Relaxed point defects in WCrSr2O8 (I-4)

Each is one defect in a periodic cell, named by the atoms that it adds and removes. Nearby atoms may have rearranged, and its site needn't be the most stable one. Unless it was free, the lattice is the bulk crystal's, which may come from another functional.

One O vacancy (Cr5O39Sr10W5, net moment 2 μB), relaxed in r2SCAN:
59
Lattice="7.9947 2.6649 -6.0548 -2.6649 7.9947 -6.0548 -2.6649 7.9947 6.0548" pbc="T T T"
Sr 2.561 10.685 -9.15
Cr 5.182 8.039 -9.137
O 5.769 6.797 -8.214
O 4.553 9.247 -8.218
O 1.765 9.297 -7.164
O 3.201 11.966 -7.041
O 1.879 14.547 -7.018
O 3.217 6.895 -6.877
Sr -0.151 10.712 -6.126
Sr 5.264 10.76 -6.149
Sr 5.213 5.499 -6.022
W 2.352 8.15 -5.956
W 2.553 13.258 -5.995
O 1.018 7.2 -5.258
O -1.574 8.778 -5.204
O 3.881 14.068 -5.128
O 3.807 8.879 -4.977
O 1.19 12.632 -5.013
O 1.443 9.603 -4.456
O 3.791 11.509 -4.178
O 1.407 4.66 -4.067
O 6.665 4.779 -3.991
O -1.592 5.995 -3.986
O 3.727 6.074 -3.983
O -1.585 11.412 -4.04
O 1.312 15.42 -4.031
Cr 2.992 10.057 -3.716
Sr -0.141 8.039 -3.179
Cr 2.543 5.338 -3.094
Cr -2.745 10.715 -3.106
Sr -0.206 13.575 -3.136
Sr 5.328 7.93 -3
O 3.209 4.141 -2.179
O 1.82 6.488 -2.167
O 3.406 9.321 -2.227
O -2.074 9.508 -2.214
O -2.186 14.817 -2.233
O -3.353 11.881 -2.118
O 0.501 4.03 -1.058
O -0.796 6.728 -1.094
O 0.64 9.42 -1.114
O 4.359 12.011 -1.086
O -0.532 12.099 -1.15
O -4.739 14.667 -1.002
Sr 2.611 8.056 -0.19
W -0.117 5.408 -0.118
W -0.022 10.734 -0.119
W 5.147 10.702 -0.145
Sr -2.8 13.271 -0.072
O 1.233 6.088 0.826
O -1.426 10.119 0.785
O -1.451 4.773 0.886
O 3.881 10.015 0.893
O 1.32 11.389 0.855
O -1.339 7.403 1.981
O 1.015 8.736 2.013
Cr -0.168 8.05 2.932
Sr -2.828 10.643 2.932
O -0.869 9.199 3.89
